Relaxed surfaces of TbTi4N6 (Cmcm)

Miller indices refer to the conventional cell with roughly a = 3.0 Å, b = 9.9 Å, c = 15.3 Å. A slab's termination, or an adsorbate's site, needn't be the most stable one. Unless it was free, the lattice is the bulk crystal's, which may come from another functional.

A (130) slab (60 N, 10 Tb and 40 Ti atoms), relaxed in PBEsol:
110
Lattice="6.6898 0 0 0 15.2777 0 0 0 26.6585" pbc="T T F"
Tb 1.207 3.819 7.731
N 3.465 3.819 7.7
N 5.932 2.34 8.051
N 5.932 5.299 8.051
Ti 3.922 2.065 8.343
Ti 3.922 5.574 8.343
N 1.985 1.295 8.541
N 1.985 6.344 8.541
Ti 6.573 0.779 8.83
Ti 6.573 6.86 8.83
N 4.654 0.011 8.954
N 4.654 7.628 8.954
Ti 2.634 8.194 9.281
Ti 2.634 14.723 9.281
N 0.643 8.821 9.356
N 0.643 14.095 9.356
Ti 5.355 9.572 9.645
Ti 5.355 13.345 9.645
N 3.386 9.928 9.729
N 3.386 12.988 9.729
N 5.95 11.458 9.76
N 1.404 3.819 9.941
Tb 5.81 3.819 9.93
Tb 1.615 11.458 9.857
N 3.904 2.422 10.247
N 3.904 5.217 10.247
Ti 1.857 2.059 10.465
Ti 1.857 5.58 10.465
N 6.605 1.339 10.714
N 6.605 6.3 10.714
Ti 4.617 0.764 10.94
Ti 4.617 6.874 10.94
N 2.622 0.035 11.127
N 2.622 7.604 11.127
Ti 0.664 8.397 11.353
Ti 0.664 14.52 11.353
N 5.354 8.954 11.494
N 5.354 13.963 11.494
Ti 3.369 9.695 11.758
Ti 3.369 13.221 11.758
N 1.391 10.06 11.895
N 1.391 12.857 11.895
Tb 3.763 3.819 12.198
N 6.07 3.819 12.249
N 3.891 11.458 12.172
Tb 6.211 11.458 12.184
N 1.883 2.401 12.51
N 1.883 5.238 12.51
Ti 6.538 2.035 12.653
Ti 6.538 5.604 12.653
N 4.601 1.285 12.94
N 4.601 6.354 12.94
Ti 2.591 0.736 13.08
Ti 2.591 6.903 13.08
N 0.617 0 13.329
N 0.617 7.639 13.329
Ti 5.332 8.374 13.579
Ti 5.332 14.542 13.579
N 3.322 8.924 13.719
N 3.322 13.993 13.719
Ti 1.385 9.674 14.005
Ti 1.385 13.243 14.005
N 6.04 10.04 14.149
N 6.04 12.877 14.149
N 1.853 11.458 14.409
Tb 1.712 3.819 14.475
N 4.032 3.819 14.486
Tb 4.16 11.458 14.46
N 6.532 2.421 14.764
N 6.532 5.218 14.764
Ti 4.554 2.056 14.901
Ti 4.554 5.583 14.901
N 2.569 1.315 15.164
N 2.569 6.324 15.164
Ti 0.569 0.758 15.306
Ti 0.569 6.881 15.306
N 5.301 7.674 15.531
N 5.301 15.243 15.531
Ti 3.307 8.403 15.718
Ti 3.307 14.513 15.718
N 1.319 8.977 15.944
N 1.319 13.939 15.944
Ti 6.066 9.698 16.194
Ti 6.066 13.218 16.194
N 4.019 10.06 16.411
N 4.019 12.856 16.411
Tb 2.113 11.458 16.729
N 6.519 11.458 16.717
Tb 6.308 3.819 16.802
N 4.537 2.29 16.93
N 1.973 3.819 16.898
N 4.537 5.349 16.93
Ti 2.568 1.933 17.013
Ti 2.568 5.706 17.013
N 0.59 1.182 17.302
N 0.59 6.457 17.302
Ti 5.289 0.555 17.378
Ti 5.289 7.084 17.378
N 3.269 7.649 17.704
N 3.269 15.267 17.704
Ti 1.35 8.418 17.829
Ti 1.35 14.499 17.829
N 5.938 8.934 18.118
N 5.938 13.983 18.118
Ti 4.001 9.704 18.315
Ti 4.001 13.213 18.315
N 1.991 9.979 18.608
N 1.991 12.937 18.608
Tb 0.027 11.458 18.928
N 4.458 11.458 18.958

A (132) slab (60 N, 10 Tb and 40 Ti atoms), relaxed in PBEsol:
110
Lattice="6.6898 0 0 -2.641 15.91 0 0 0 26.9243" pbc="T T F"
N 3.67 4.14 7.732
Ti 1.932 4.612 8.297
N -0.058 5.105 8.555
Ti 4.602 5.336 8.873
Tb 3.866 2.09 8.953
N -0.647 10.384 9.03
N 1.916 0.646 9.052
N 6.147 2.084 9.068
Tb 1.539 10.45 9.144
N 2.006 15.426 9.242
Ti 6.582 0.209 9.278
N 2.612 6.064 9.284
N 3.41 11.707 9.349
N 0.696 12.846 9.346
N -2.029 14.149 9.296
Ti -1.294 12.026 9.379
Ti -0.112 14.841 9.39
Ti 2.636 13.462 9.462
N 1.894 3.449 9.79
Ti 0.489 6.606 9.771
Ti -0.178 3.597 10.015
N 5.237 7.094 10.005
N 1.375 8.258 10.265
N 4.597 4.3 10.525
Ti 3.309 7.678 10.46
Ti 2.592 4.812 11.007
Tb -0.542 9.414 11.117
N 6.552 0.11 11.215
Tb 1.778 1.545 11.249
N 4.049 1.549 11.229
N 3.835 9.429 11.18
Ti 1.864 15.648 11.316
N 0.6 5.518 11.38
N 1.374 10.905 11.401
Ti 3.409 11.256 11.385
N -1.338 12.099 11.365
Ti 0.667 12.671 11.409
N 2.628 13.487 11.39
Ti -2.066 14.236 11.425
N -0.077 14.86 11.358
Ti 5.321 6.091 11.823
N -0.141 2.8 11.962
N 3.286 6.605 12.074
Ti 4.545 3.092 12.183
Ti 1.294 7.187 12.645
N 2.569 3.695 12.691
N -0.664 7.534 12.821
Ti 0.554 4.212 13.001
N 1.841 8.812 13.418
Tb 4.147 8.8 13.44
N 3.329 11.423 13.446
Ti 2.595 13.635 13.45
Ti -0.142 14.991 13.43
N 1.888 15.379 13.381
N 2.034 0.9 13.506
Tb 6.417 0.913 13.485
N 5.282 4.856 13.462
N -0.655 10.243 13.543
Ti 1.376 10.632 13.494
Ti -1.362 11.988 13.475
N 0.617 12.811 13.462
N -2.096 14.199 13.479
Ti 3.321 5.5 13.923
N 4.538 2.178 14.104
N 1.305 6.018 14.233
Ti 2.58 2.526 14.279
Ti -0.671 6.62 14.741
N 0.588 3.107 14.85
N 4.015 6.912 14.962
Ti 5.244 3.621 15.101
N 3.274 4.194 15.544
Ti 3.299 11.386 15.499
N -1.395 12.135 15.534
Ti 0.567 12.952 15.516
Ti -2.176 14.366 15.539
N -0.14 14.717 15.524
Ti -0.63 9.975 15.608
N 1.31 10.762 15.566
N 2.572 13.523 15.56
N 0.039 0.284 15.745
N -0.175 8.163 15.695
Tb 2.096 8.168 15.675
N 4.013 9.603 15.71
Tb 4.416 0.299 15.808
Ti 1.282 4.901 15.918
N -0.722 5.412 16.4
Ti 0.566 2.034 16.465
N 2.499 1.454 16.659
N 5.327 2.618 16.919
Ti 4.052 6.115 16.909
N 1.98 6.263 17.134
Ti 3.386 3.106 17.153
Ti 1.345 10.781 17.534
Ti -1.402 12.161 17.462
Ti 2.527 13.596 17.545
N 1.263 3.649 17.64
Ti 3.982 9.503 17.646
N 3.262 11.474 17.628
N 0.537 12.777 17.578
N -2.177 13.915 17.575
N -0.772 10.196 17.683
Tb -0.306 15.173 17.78
N 4.417 7.629 17.857
N 1.958 9.066 17.872
N 1.88 15.238 17.895
Tb 0.008 7.622 17.971
Ti 5.962 4.376 18.052
N 3.933 4.607 18.37
Ti 1.942 5.1 18.627
N 0.204 5.572 19.192

A (001) slab (12 N, 2 Tb and 8 Ti atoms), relaxed in PBEsol with the first 8 atoms held:
22
Lattice="3.0047 0 0 1.5024 4.9436 0 0 0 29.2194" pbc="T T F"
Ti 3.005 3.653 12.249
N 1.502 2.294 12.792
Ti 3.005 1.039 13.536
N 3.005 4.599 13.891
N 3.005 1.662 15.329
Tb 1.502 3.427 15.329
N 3.005 4.599 16.767
Ti 3.005 1.039 17.122
N 1.502 3.229 7.731
Tb 3.005 1.65 7.904
N 1.502 0.36 9.122
Ti 1.502 3.895 9.43
N 3.005 2.623 10.193
Ti 1.502 1.272 10.791
N 1.502 4.942 11.523
N 1.502 2.289 17.859
Ti 3.005 3.611 18.388
N 3.005 0.029 19.169
Ti 1.502 1.381 19.935
N 3.005 2.699 20.369
Ti 1.502 4.127 20.937
N 1.502 0.249 21.473

A (131) slab (60 N, 10 Tb and 40 Ti atoms), relaxed in PBEsol with the first 44 atoms held:
110
Lattice="6.6898 0 0 2.0244 15.4382 0 0 0 27.1161" pbc="T T F"
N 2.641 6.921 11.623
Ti 7.365 7.618 11.967
Tb 3.762 2.994 12.085
N 1.883 1.525 12.195
N 6.078 2.983 12.162
N 5.348 8.127 12.238
Ti 6.538 1.148 12.32
N 4.599 0.374 12.475
N 1.883 4.371 12.608
Ti 3.409 8.825 12.607
Ti 4.607 15.247 12.59
N 2.641 14.48 12.721
Ti 6.538 4.697 12.836
N 1.374 9.151 12.834
Ti 7.365 13.713 12.853
N 5.348 13.149 12.968
Ti 3.409 12.374 13.123
N 4.599 5.395 13.205
N 8.064 11.997 13.248
N 3.869 10.539 13.28
Tb 6.185 10.528 13.358
Ti 2.583 5.904 13.475
N 7.306 6.601 13.82
Ti 5.34 7.299 14.164
Tb 1.738 2.675 14.282
N 6.549 1.205 14.392
N 4.054 2.663 14.36
N 3.324 7.808 14.435
Ti 4.514 0.829 14.517
N 2.575 0.054 14.672
N 6.549 4.052 14.806
Ti 1.385 8.506 14.804
Ti 2.583 14.927 14.787
N 7.306 14.161 14.919
Ti 4.514 4.377 15.033
N 6.04 8.831 15.031
Ti 5.34 13.394 15.05
N 3.324 12.829 15.165
Ti 8.074 12.055 15.32
N 2.575 5.076 15.402
N 6.04 11.678 15.445
N 1.845 10.22 15.478
Tb 4.161 10.209 15.555
Ti 7.248 5.585 15.673
Tb 1.216 3.622 7.687
N 3.473 3.666 7.661
N 5.957 2.15 7.811
N 1.995 1.059 8.14
Ti 3.929 1.814 8.065
N 5.936 5.073 8.228
Ti 6.56 0.48 8.355
N 6.676 15.21 8.367
Ti 3.932 5.29 8.546
N 2.723 13.908 8.639
Ti 4.682 14.547 8.64
N 8.081 11.42 8.714
Tb 3.572 11.519 8.847
N 5.438 12.792 8.826
Ti 7.432 13.094 8.798
N 1.989 6.069 8.872
Ti 6.593 6.491 9.228
N 4.668 7.23 9.492
N 1.416 3.336 9.88
Tb 5.824 3.333 9.876
Ti 2.643 7.759 9.873
N 3.906 1.905 9.995
Ti 1.858 1.513 10.142
N 7.315 8.355 10.095
N 6.606 0.755 10.296
Ti 4.617 0.157 10.446
N 3.902 4.664 10.383
N 3.411 9.488 10.383
Ti 5.372 8.969 10.48
N 4.652 14.851 10.545
Ti 1.867 4.998 10.653
Ti 2.696 14.037 10.689
N 7.382 13.475 10.756
Tb 1.488 10.767 10.949
Ti 5.445 12.65 10.917
N 6.61 5.659 11.007
N 5.869 10.82 10.981
N 3.41 12.304 10.994
Ti 4.615 6.188 11.326
N 5.293 6.271 15.968
Ti 3.303 6.987 16.254
Ti 2.559 0.459 16.601
N 4.51 0.824 16.582
Tb 6.305 2.312 16.584
N 1.961 2.329 16.703
N 1.306 7.564 16.661
Ti 7.324 14.515 16.822
N 2.594 15.137 16.822
N 4.519 3.779 17.022
Ti 2.568 4.131 17.132
Ti 6.077 8.319 17.057
Ti 3.353 13.102 17.103
N 5.271 13.881 17.071
N 4.003 8.506 17.265
N 7.945 12.573 17.322
Ti 6.006 11.813 17.391
N 7.301 4.853 17.573
N 4.003 11.441 17.631
Ti 5.379 5.376 17.682
N 6.455 9.991 17.751
Tb 2.043 9.948 17.866
N 3.286 5.951 18.131
Ti 1.292 6.753 18.44
N 5.948 7.064 18.707
Ti 3.966 7.54 18.903
N 2.223 8.106 19.383

A (132) slab (60 N, 10 Tb and 40 Ti atoms), relaxed in PBEsol:
110
Lattice="6.6898 0 0 -2.641 15.91 0 0 0 27.2979" pbc="T T F"
Ti 2.343 7.241 7.897
N 0.583 7.852 8.098
N 3.439 8.603 8.471
Ti -1.22 8.575 8.648
N 1.879 0.624 9.238
N -0.655 10.218 9.237
N 6.103 2.124 9.283
Tb 1.698 10.109 9.304
Tb 3.858 2.072 9.357
N 2.485 6.165 9.372
N 1.985 15.419 9.428
Ti 6.584 0.271 9.46
N 3.413 11.653 9.539
N 0.659 12.834 9.518
N -2.021 14.061 9.476
Ti -1.356 12.097 9.611
Ti 2.614 13.43 9.629
Ti -0.082 14.842 9.574
Ti 0.626 6.868 9.93
N 1.876 3.354 10.068
N 5.399 7.393 10.2
Ti -0.163 3.579 10.428
Ti 3.427 7.789 10.554
N 4.633 4.296 10.794
Ti 2.552 4.803 10.903
N 1.4 8.247 10.87
N 6.556 0.108 11.389
N 0.605 5.461 11.432
N 3.851 9.469 11.406
Tb 1.787 1.512 11.499
N 4.066 1.535 11.502
Tb -0.477 9.483 11.519
N -1.342 12.103 11.538
N -0.08 14.857 11.534
Ti 1.867 15.631 11.511
N 1.396 10.911 11.6
Ti 3.377 11.278 11.59
Ti 0.678 12.66 11.568
N 2.626 13.475 11.558
Ti -2.07 14.237 11.6
Ti 5.33 6.085 11.816
N -0.131 2.795 12.166
N 3.332 6.606 12.263
Ti 4.509 3.162 12.504
Ti 1.355 7.232 12.714
N 2.589 3.761 12.934
N -0.644 7.508 12.979
Ti 0.567 4.225 13.33
N 1.895 15.354 13.544
N 5.282 4.856 13.649
N 1.841 8.837 13.585
Tb 4.157 8.772 13.627
N 0.617 12.811 13.649
Ti 2.592 13.59 13.621
N -2.089 14.159 13.646
Ti -0.153 14.963 13.581
N 2.033 0.875 13.713
Tb 6.407 0.94 13.671
Ti 1.387 10.659 13.717
N 3.322 11.463 13.652
Ti -1.359 12.032 13.677
N -0.661 10.268 13.754
Ti 3.307 5.487 13.968
N 4.519 2.205 14.319
N 1.285 5.952 14.364
Ti 2.519 2.48 14.584
Ti -0.635 6.55 14.794
N 0.543 3.107 15.035
N 4.006 6.917 15.132
Ti 5.234 3.628 15.482
Ti 3.304 11.385 15.698
N -1.392 12.147 15.74
Ti 0.555 12.963 15.73
Ti -2.144 14.344 15.708
N -0.163 14.711 15.698
Tb 4.351 0.229 15.778
N -0.192 8.178 15.796
Tb 2.088 8.201 15.799
Ti -0.634 9.991 15.787
N 1.313 10.766 15.764
N 2.575 13.519 15.76
N 0.023 0.243 15.892
N 3.27 4.251 15.866
N 4.008 9.604 15.909
N 2.474 1.465 16.428
Ti 1.322 4.91 16.395
N -0.759 5.417 16.504
Ti 0.447 1.923 16.744
Ti 4.038 6.134 16.87
N 5.165 2.319 17.098
N 1.998 6.359 17.23
Ti 3.248 2.844 17.368
Ti 1.316 10.781 17.723
Ti -1.381 12.193 17.669
Ti 2.59 13.525 17.687
Ti 3.98 9.441 17.838
N 3.254 11.561 17.822
N 0.574 12.789 17.78
N -2.18 13.97 17.759
N 1.389 3.548 17.926
Tb 0.016 7.64 17.941
N -0.751 10.204 17.869
N 4.461 7.588 18.015
Tb -0.464 15.514 17.994
N 1.995 9.088 18.06
N 1.888 15.404 18.061
Ti 5.095 1.137 18.65
N 0.435 1.109 18.826
N 3.292 1.86 19.2
Ti 1.531 2.472 19.401

A (012) slab (48 N, 8 Tb and 32 Ti atoms), relaxed in PBEsol:
88
Lattice="3.0047 0 0 0 24.9887 0 0 0 28.637" pbc="T T F"
N 0 20.477 7.759
N 1.502 23.191 7.866
N 1.502 1.565 8.417
Ti 1.502 21.556 8.536
Tb 0 24.548 8.738
Ti 0 18.954 8.753
Ti 0 2.635 8.944
N 1.502 4.294 9.192
Ti 0 5.535 9.589
N 0 17.006 9.565
N 1.502 7.131 9.753
N 1.502 19.497 9.901
Ti 0 8.472 10.182
N 0 22.122 10.217
N 1.502 9.934 10.368
N 1.502 24.656 10.713
N 0 2.116 10.798
Ti 0 11.345 10.812
Ti 1.502 17.474 10.757
N 1.502 12.745 10.922
Tb 0 14.616 10.924
Ti 0 20.154 11.249
Ti 1.502 22.85 11.321
N 0 5.319 11.435
Ti 0 0.521 11.777
Tb 1.502 3.477 11.863
N 1.502 15.908 11.904
Ti 1.502 6.588 12.036
N 0 18.413 11.972
N 0 8.084 12.099
Ti 1.502 9.521 12.533
N 1.502 20.898 12.478
N 0 10.998 12.747
N 0 23.455 12.819
Ti 1.502 12.489 13.063
N 1.502 1.078 13.203
N 0 13.877 13.412
N 0 3.556 13.713
Ti 1.502 15.312 13.721
Tb 1.502 18.432 13.734
N 1.502 6.037 13.791
Ti 0 21.471 13.779
N 0 16.636 14.222
Ti 1.502 24.06 14.169
N 1.502 9.231 14.415
Ti 0 1.808 14.468
N 0 19.831 14.846
Ti 1.502 4.396 14.858
Tb 0 7.435 14.903
Ti 0 10.555 14.916
N 1.502 22.312 14.924
N 1.502 11.991 15.225
N 0 24.79 15.434
Ti 0 13.379 15.574
N 1.502 2.413 15.818
N 1.502 14.869 15.89
Ti 0 16.347 16.104
N 0 4.97 16.159
N 1.502 17.784 16.538
Ti 0 19.28 16.601
N 1.502 7.454 16.665
N 0 9.96 16.734
Tb 0 22.39 16.774
Ti 1.502 0.358 16.86
N 1.502 20.548 17.202
Ti 0 3.018 17.317
Ti 1.502 5.713 17.388
Tb 1.502 11.252 17.713
N 0 13.123 17.715
Ti 1.502 14.523 17.825
N 1.502 23.752 17.839
N 0 1.211 17.925
Ti 0 8.394 17.88
N 0 15.934 18.27
N 1.502 3.746 18.42
Ti 1.502 17.396 18.456
N 0 6.371 18.736
N 0 18.737 18.884
Ti 1.502 20.333 19.048
N 1.502 8.862 19.072
N 0 21.574 19.445
Ti 1.502 23.232 19.693
Tb 1.502 1.319 19.899
Ti 1.502 6.914 19.884
Ti 0 4.312 20.101
N 0 24.302 20.22
N 0 2.677 20.771
N 1.502 5.39 20.878
